Relaxed structures: Pm-3m NiAl(110) on P6/mmm HfB2(11-20)

8 cells of NiAl(110) on 5 of HfB2(11-20), with [2-2-1] along [1-10-2]; the film is strained by +2.9% and −0.8% in the plane and +0.1% along its normal. The learned potential PET-MAD placed the film on the substrate, for up to three pairs of terminations. DFT then relaxed up to 6 Å on each side of the interface, with the rest of the substrate held and the rest of the film rigid, and the same atoms of each slab alone.

The interface (48 Al, 80 B, 40 Hf and 48 Ni atoms), relaxed in r2SCAN+rVV10:
216
Lattice="-6.9507 5.4261 0 -3.4754 -10.8522 0 0 0 38.4" pbc="T T F"
Hf -3.475 -8.14 7.623
Hf -6.95 -2.714 7.623
Hf -3.475 -2.714 7.623
Hf -6.95 2.712 7.623
Hf -3.475 2.712 7.623
B -8.687 -6.3 7.7
B -5.211 -6.3 7.7
B -8.689 -4.559 7.703
B -5.214 -4.559 7.703
B -1.738 -4.559 7.703
B -8.687 -0.874 7.7
B -5.211 -0.874 7.7
B -1.736 -0.874 7.7
B -5.214 0.867 7.703
B -1.738 0.867 7.703
B -5.213 -9.042 9.211
B -5.212 -7.237 9.213
Hf -6.95 -5.427 9.204
Hf -3.474 -5.427 9.204
B -8.688 -3.616 9.211
B -5.213 -3.616 9.211
B -1.738 -3.616 9.211
B -8.687 -1.811 9.213
B -5.212 -1.811 9.213
B -1.736 -1.811 9.213
Hf -6.949 0 9.204
Hf -3.474 -0.001 9.204
B -5.213 1.81 9.211
B -5.212 3.615 9.213
Hf -6.95 5.426 9.204
Hf -3.476 -8.138 10.771
B -8.687 -6.332 10.791
B -5.212 -6.332 10.791
B -8.688 -4.521 10.791
B -5.212 -4.521 10.791
B -1.737 -4.521 10.791
Hf -6.951 -2.712 10.771
Hf -3.476 -2.712 10.771
B -8.687 -0.906 10.791
B -5.212 -0.906 10.791
B -1.736 -0.906 10.791
B -5.212 0.905 10.791
B -1.737 0.905 10.791
Hf -6.951 2.714 10.771
Hf -3.476 2.714 10.771
B -5.213 -9.043 12.346
B -5.213 -7.235 12.346
Hf -6.951 -5.426 12.346
Hf -3.475 -5.426 12.346
B -8.688 -3.617 12.346
B -5.213 -3.617 12.346
B -1.738 -3.617 12.346
B -8.688 -1.809 12.346
B -5.213 -1.809 12.346
B -1.738 -1.809 12.346
Hf -6.951 0 12.346
Hf -3.475 0 12.346
Hf 0 0 12.346
B -5.213 1.809 12.346
B -5.213 3.617 12.346
Hf -3.476 -8.137 13.899
B -8.688 -6.328 13.912
B -5.221 -6.324 13.904
B -8.683 -4.52 13.908
B -5.219 -4.518 13.92
B -1.734 -4.521 13.913
Hf -6.947 -2.711 13.917
Hf -3.475 -2.712 13.916
B -8.683 -0.902 13.912
B -5.215 -0.906 13.916
B -1.735 -0.904 13.91
B -5.216 0.904 13.912
B -1.741 0.904 13.898
Hf -6.95 2.714 13.912
Hf -3.482 2.715 13.902
B -5.226 -9.04 15.447
B -5.222 -7.225 15.452
Hf -6.953 -5.417 15.489
Hf -3.481 -5.421 15.462
B -8.682 -3.62 15.469
B -5.22 -3.612 15.501
B -1.735 -3.618 15.481
B -8.676 -1.81 15.481
B -5.21 -1.81 15.496
B -1.729 -1.809 15.485
Hf -6.949 -0.001 15.48
Hf -3.474 0.001 15.463
B -5.222 1.81 15.477
B -5.214 3.624 15.477
Hf -6.949 5.426 15.461
Hf -3.499 -8.143 16.963
B -8.692 -4.53 17.044
B -1.733 0.902 17.02
Hf -3.484 2.719 17.014
B -8.693 -6.325 17.069
B -5.226 -6.32 17.055
B -5.218 -4.516 17.09
B -1.737 -4.523 17.057
Hf -6.954 -2.711 17.124
Hf -3.459 -2.702 17.067
B -8.696 -0.904 17.06
B -5.197 -0.893 17.078
B -1.73 -0.895 17.052
B -5.214 0.904 17.06
Hf -6.934 2.721 17.081
B -5.243 -7.275 18.547
Hf -3.446 -5.457 18.532
B -8.772 -3.597 18.506
Hf -3.437 0.035 18.524
B -5.231 -9.03 18.561
B -5.125 -3.571 18.642
B -1.718 -3.589 18.573
B -8.782 -1.846 18.616
B -5.117 -1.816 18.603
B -1.735 -1.831 18.635
Hf -6.965 0.012 18.555
Hf -0.035 0.024 18.578
B -5.211 1.797 18.625
B -5.19 3.62 18.617
Hf -6.943 -5.412 18.652
Ni -3.533 -8.239 19.536
Ni -3.581 2.669 19.668
Ni -5.896 -2.372 20.402
Al -6.534 2.308 20.378
Al -3.417 -1.874 20.516
Ni -1.872 -3.918 20.624
Al -8.258 -3.261 20.609
Ni -1.116 -1.213 20.628
Ni -5.001 0.321 20.599
Al -5.161 -6.93 20.739
Ni -2.514 -6.431 20.734
Al -8.762 -6.154 20.741
Al -1.959 1.117 20.684
Al -4.39 -4.362 20.802
Ni -6.668 -5.034 21.141
Al -7.263 -0.427 21.133
Al -3.196 -7.917 22.547
Ni -2.927 -0.334 22.495
Al -4.394 1.692 22.518
Ni -3.725 -3.051 22.671
Al -1.415 -2.426 22.686
Ni -7.791 -1.981 22.721
Al -5.267 -1.048 22.69
Al -0.487 0.221 22.669
Ni -6.746 1.172 22.704
Ni -6 3.671 22.712
Ni -5.522 -8.531 22.757
Al -7.043 -6.581 22.816
Ni -4.696 -5.798 22.807
Al -2.281 -5.133 22.76
Ni -8.549 -4.559 22.79
Al -6.11 -3.672 22.853
Ni -3.534 -9.239 24.662
Ni -2.717 -6.511 24.704
Ni -1.797 -3.767 24.734
Al -3.324 -1.719 24.695
Ni -0.897 -1.106 24.744
Al -7.255 -0.38 24.663
Ni -4.838 0.302 24.702
Al -2.446 0.907 24.696
Ni -3.946 2.9 24.73
Al -5.058 -7.201 24.765
Al -8.976 -5.864 24.766
Ni -6.604 -5.147 24.769
Al -4.19 -4.429 24.755
Al -8.128 -3.117 24.779
Ni -5.742 -2.337 24.764
Al -6.35 2.312 24.76
Ni -5.498 -8.539 26.761
Al -3.108 -7.861 26.75
Al -7.018 -6.505 26.75
Ni -4.629 -5.826 26.761
Al -2.239 -5.148 26.75
Ni -8.539 -4.47 26.761
Al -6.149 -3.791 26.75
Ni -3.76 -3.113 26.761
Al -1.371 -2.435 26.75
Ni -7.67 -1.757 26.761
Al -5.28 -1.078 26.75
Ni -2.891 -0.4 26.761
Al -0.502 0.278 26.75
Ni -6.801 0.956 26.761
Al -4.411 1.635 26.75
Ni -5.932 3.67 26.761
Ni -3.541 -9.219 28.727
Ni -2.672 -6.505 28.727
Ni -6.582 -5.149 28.727
Ni -1.804 -3.793 28.727
Ni -5.713 -2.436 28.727
Ni -0.935 -1.079 28.727
Ni -4.845 0.277 28.727
Ni -3.976 2.99 28.727
Al -5.062 -7.183 28.781
Al -8.972 -5.826 28.781
Al -4.193 -4.47 28.781
Al -8.103 -3.113 28.781
Al -3.324 -1.757 28.781
Al -7.234 -0.4 28.781
Al -2.456 0.956 28.781
Al -6.365 2.313 28.781
Ni -5.496 -8.54 30.705
Ni -4.628 -5.827 30.705
Ni -8.537 -4.47 30.705
Ni -3.759 -3.114 30.705
Ni -7.669 -1.757 30.705
Ni -2.89 -0.401 30.705
Ni -6.8 0.956 30.705
Ni -5.931 3.669 30.705
Al -3.107 -7.86 30.824
Al -7.016 -6.503 30.824
Al -2.238 -5.147 30.824
Al -6.148 -3.79 30.824
Al -1.369 -2.434 30.824
Al -5.279 -1.077 30.824
Al -0.5 0.279 30.824
Al -4.41 1.636 30.824

The strained slab of Pm-3m NiAl(110) alone (48 Al and 48 Ni atoms), relaxed in r2SCAN+rVV10:
96
Lattice="-6.9507 5.4261 0 -3.4754 -10.8522 0 0 0 24" pbc="T T F"
Al -5.068 -7.161 6.865
Al -8.977 -5.805 6.865
Al -4.199 -4.448 6.865
Al -8.109 -3.092 6.865
Al -3.33 -1.735 6.865
Al -7.24 -0.378 6.865
Al -2.461 0.978 6.865
Al -6.371 2.335 6.865
Ni -3.547 -9.196 7.046
Ni -2.678 -6.483 7.046
Ni -6.588 -5.127 7.046
Ni -1.809 -3.77 7.046
Ni -5.719 -2.413 7.046
Ni -0.941 -1.057 7.046
Ni -4.85 0.3 7.046
Ni -3.982 3.013 7.046
Ni -5.502 -8.518 8.971
Al -3.113 -7.84 8.956
Al -7.022 -6.483 8.956
Ni -4.633 -5.805 8.971
Al -2.244 -5.127 8.956
Ni -8.543 -4.448 8.971
Al -6.154 -3.77 8.956
Ni -3.764 -3.092 8.971
Al -1.375 -2.413 8.956
Ni -7.674 -1.735 8.971
Al -5.285 -1.057 8.956
Ni -2.895 -0.379 8.971
Al -0.506 0.3 8.956
Ni -6.805 0.978 8.971
Al -4.416 1.656 8.956
Ni -5.936 3.691 8.971
Ni -3.547 -9.196 10.979
Al -5.067 -7.161 10.984
Ni -2.678 -6.483 10.979
Al -8.977 -5.805 10.984
Ni -6.588 -5.127 10.979
Al -4.199 -4.448 10.984
Ni -1.809 -3.77 10.979
Al -8.108 -3.092 10.984
Ni -5.719 -2.413 10.979
Al -3.33 -1.735 10.984
Ni -0.941 -1.057 10.979
Al -7.24 -0.379 10.984
Ni -4.85 0.3 10.979
Al -2.461 0.978 10.984
Al -6.371 2.334 10.984
Ni -3.981 3.013 10.979
Ni -5.502 -8.518 13.013
Al -3.113 -7.84 13.002
Al -7.022 -6.483 13.002
Ni -4.633 -5.805 13.013
Al -2.244 -5.127 13.002
Ni -8.543 -4.448 13.013
Al -6.153 -3.77 13.002
Ni -3.764 -3.092 13.013
Al -1.375 -2.413 13.002
Ni -7.674 -1.735 13.013
Al -5.285 -1.057 13.002
Ni -2.896 -0.379 13.013
Al -0.506 0.3 13.002
Ni -6.805 0.978 13.013
Al -4.416 1.656 13.002
Ni -5.936 3.691 13.013
Ni -3.546 -9.197 14.979
Al -5.066 -7.161 15.033
Ni -2.677 -6.484 14.979
Al -8.976 -5.805 15.033
Ni -6.587 -5.128 14.979
Al -4.197 -4.448 15.033
Ni -1.808 -3.771 14.979
Al -8.107 -3.092 15.033
Ni -5.718 -2.414 14.979
Al -3.329 -1.735 15.033
Ni -0.939 -1.058 14.979
Al -7.238 -0.379 15.033
Ni -4.849 0.299 14.979
Al -2.46 0.978 15.033
Al -6.37 2.334 15.033
Ni -3.98 3.012 14.979
Ni -5.501 -8.518 16.956
Ni -4.632 -5.805 16.956
Ni -8.542 -4.449 16.956
Ni -3.763 -3.092 16.956
Ni -7.673 -1.736 16.956
Ni -2.894 -0.379 16.956
Ni -6.804 0.977 16.956
Ni -5.935 3.69 16.956
Al -3.111 -7.838 17.076
Al -7.021 -6.482 17.076
Al -2.242 -5.125 17.076
Al -6.152 -3.769 17.076
Al -1.373 -2.412 17.076
Al -5.283 -1.056 17.076
Al -0.504 0.301 17.076
Al -4.414 1.657 17.076
